Relaxed surfaces of HfSO (P213)

Miller indices refer to the conventional cell with roughly a = 5.7 Å. A slab's termination, or an adsorbate's site, needn't be the most stable one. Unless it was free, the lattice is the bulk crystal's, which may come from another functional.

A (111) slab (16 Hf, 16 O and 16 S atoms), relaxed in r2SCAN+rVV10 with the first 18 atoms held:
48
Lattice="8.0091 0 0 4.0046 6.9361 0 0 0 27.0232" pbc="T T F"
Hf 6.566 3.145 11.627
Hf 10.011 4.114 11.627
Hf 7.45 6.613 11.627
O 8.009 4.624 11.741
S 4.005 2.312 11.844
Hf 0 0 12.541
O 2.002 0.277 12.984
O 6.768 1.595 12.984
O 3.243 5.063 12.984
S 9.354 3.088 14.039
S 6.007 4.228 14.039
S 8.667 6.556 14.039
Hf 2.562 0.833 14.897
Hf 6.007 1.802 14.897
Hf 3.445 4.301 14.897
O 4.005 2.312 15.011
S 0 0 15.114
Hf 8.009 4.624 15.811
S 5.567 0.884 7.399
S 1.987 1.673 7.399
S 4.46 4.379 7.399
S 8.009 4.624 8.068
Hf 7.547 1.993 8.454
Hf 10.519 5.539 8.454
Hf 5.962 6.34 8.454
O 0 0 8.664
Hf 4.005 2.312 9.157
O 3.293 0.401 9.702
O 6.016 2.652 9.702
O 2.705 3.884 9.702
S 8.672 1.933 10.799
S 5.347 5.395 10.799
S 10.008 6.544 10.799
O 7.195 2.77 16.272
O 10.022 4.847 16.272
O 6.81 6.256 16.272
S 5.36 0.69 17.244
S 1.923 1.949 17.244
S 4.731 4.297 17.244
Hf 7.296 1.97 18.184
Hf 10.664 5.334 18.184
Hf 6.067 6.568 18.184
S 8.009 4.624 18.474
O 0 0 18.623
Hf 4.005 2.312 18.95
O 3.099 0.62 19.513
O 5.923 2.374 19.513
O 2.992 3.943 19.513

A (110) slab (12 Hf, 12 O and 12 S atoms), relaxed in r2SCAN+rVV10:
36
Lattice="5.6633 0 0 0 8.0091 0 0 0 26.327" pbc="T T F"
S 4.808 6.268 7.448
S 3.953 2.56 7.916
O 1.904 5.11 8.202
Hf 5.183 0.494 8.454
Hf 0.396 3.998 8.748
O 1.023 1.971 8.758
Hf 3.166 5.918 9.458
O 3.594 7.991 9.483
O 4.766 4.756 10.125
Hf 2.416 1.499 10.165
S 0.939 7.361 10.215
S 1.865 3.981 10.852
S 4.726 2 11.46
O 1.943 1.235 12.172
Hf 5.257 4.579 12.153
S 3.772 6.645 12.155
Hf 0.381 8.002 12.742
O 0.876 6.016 12.937
O 3.708 3.996 13.39
Hf 3.213 2.009 13.585
O 4.774 0.767 14.155
S 0.94 3.366 14.172
Hf 2.426 5.433 14.174
S 1.894 0.002 14.867
S 4.696 6.031 15.475
S 3.771 2.651 16.112
Hf 5.247 0.503 16.162
O 1.934 5.255 16.202
O 0.762 2.02 16.844
Hf 0.334 4.093 16.869
O 3.854 0.031 17.569
Hf 3.228 6.013 17.579
Hf 2.351 1.508 17.873
O 4.736 4.902 18.125
S 1.121 7.451 18.411
S 1.977 3.744 18.879

A (221) slab (24 Hf, 24 O and 24 S atoms), relaxed in r2SCAN+rVV10 with the first 27 atoms held:
72
Lattice="8.0091 0 0 4.0046 12.0137 0 0 0 26.9711" pbc="T T F"
O 6.007 9.918 11.335
S 1.344 0.896 11.586
S 4.005 4.891 11.572
O 3.243 7.849 11.92
Hf 3.445 2.297 12.081
S 8.667 9.573 12.53
O 4.005 0.414 12.731
Hf 10.011 11.906 12.761
Hf 8.009 2.856 12.872
O 6.768 4.512 12.864
Hf 6.566 10.973 13.025
O 2.002 3.243 13.223
S 6.007 7.332 13.163
S 9.354 6.236 13.473
S 4.005 10.231 13.46
O 7.248 1.175 13.808
Hf 3.445 7.636 13.968
S 4.662 2.899 14.417
Hf 6.007 5.232 14.649
O 4.005 5.753 14.619
Hf 8.009 8.196 14.76
O 6.768 9.851 14.752
Hf 2.562 4.299 14.912
S 2.002 0.658 15.051
O 10.011 8.583 15.11
S 8.009 3.556 15.348
S 9.354 11.575 15.361
S 1.718 3.035 7.491
S 5.461 2.224 7.691
Hf 7.465 3.35 8.582
S 4.441 10.953 8.565
Hf 1.908 1.081 9.109
O 2.845 5.646 9.075
Hf 3.994 4.104 9.166
S 7.902 11.382 9.158
Hf 6.406 0.195 9.299
O 7.913 1.596 9.263
O 6.014 4.685 9.329
S 9.954 8.685 9.329
S 5.482 7.705 9.575
O 3.229 2.413 10.034
Hf 7.526 8.966 10.291
S 8.639 4.22 10.668
Hf 10.102 6.559 10.7
O 8.061 7.038 10.782
Hf 4.012 9.478 10.899
O 10.72 11.175 10.991
Hf 6.546 5.691 11.104
S 5.962 1.995 11.265
O 7.186 6.558 15.69
Hf 7.486 0.92 15.865
S 4.702 8.25 16.242
Hf 6.069 10.638 16.523
O 2.749 3.21 16.686
Hf 3.941 1.491 16.779
S 9.91 6.05 16.821
Hf 10.636 9.551 16.814
O 4.022 11.118 16.78
O 6.016 1.864 16.912
S 5.282 4.908 17.124
S 7.999 8.935 17.324
O 7.149 11.884 17.557
Hf 7.219 6.437 17.759
Hf 6.506 3.098 18.383
Hf 1.949 4.092 18.378
Hf 3.891 6.873 18.425
S 8.579 1.793 18.493
O 2.914 8.6 18.498
O 7.912 4.72 18.652
O 5.812 7.088 18.945
S 4.287 2.443 19.222
O 2.979 5.401 19.412

A (201) slab (20 Hf, 20 O and 20 S atoms), relaxed in r2SCAN+rVV10:
60
Lattice="5.6633 0 0 0 12.6635 0 0 0 27.1822" pbc="T T F"
S 1.488 5.415 7.515
O 3.342 1.552 7.65
O 1.75 11.273 7.629
S 4.193 8.607 8.044
Hf 2.395 3.204 8.296
Hf 0.465 10.22 8.64
Hf 2.916 12.578 8.623
S 0.756 1.382 8.799
Hf 5.548 6.73 8.985
S 4.626 4.16 9.149
O 1.223 8.338 9.147
O 4.716 11.532 9.354
O 1.906 3.711 10.179
O 3.844 6.675 10.289
S 1.878 10.948 10.544
Hf 2.647 8.27 10.588
S 3.701 1.253 10.846
Hf 0.352 2.663 11.007
Hf 3.249 4.896 11.189
S 1.034 6.36 11.281
Hf 5.221 11.938 11.402
S 4.821 9.299 11.64
O 0.821 0.833 11.824
O 4.782 3.913 12.093
O 2.071 8.73 12.574
O 3.756 11.777 12.848
S 1.863 3.354 13
Hf 2.434 0.714 13.127
S 3.831 6.364 13.383
Hf 0.48 7.782 13.505
Hf 3.311 9.947 13.678
S 0.999 11.365 13.799
Hf 5.266 4.351 14.055
S 4.694 1.711 14.182
O 0.924 5.952 14.334
O 4.902 8.999 14.608
O 1.951 1.153 15.089
O 3.652 4.233 15.359
S 1.99 8.43 15.542
Hf 2.389 5.79 15.78
S 3.866 11.369 15.902
Hf 0.417 0.169 15.993
Hf 3.184 2.403 16.175
S 0.869 3.812 16.336
S 4.71 6.781 16.638
Hf 5.479 9.459 16.595
O 1.013 11.054 16.893
O 4.737 1.354 17.003
O 1.884 6.197 17.828
S 1.794 0.905 18.033
O 4.055 9.391 18.035
Hf 2.717 10.999 18.197
S 3.587 3.684 18.383
Hf 3.296 7.509 18.543
Hf 0.084 5.151 18.559
Hf 5.226 1.861 18.886
S 1.362 9.122 19.138
O 0.51 3.513 19.533
O 4.581 6.456 19.553
S 4.319 12.314 19.667
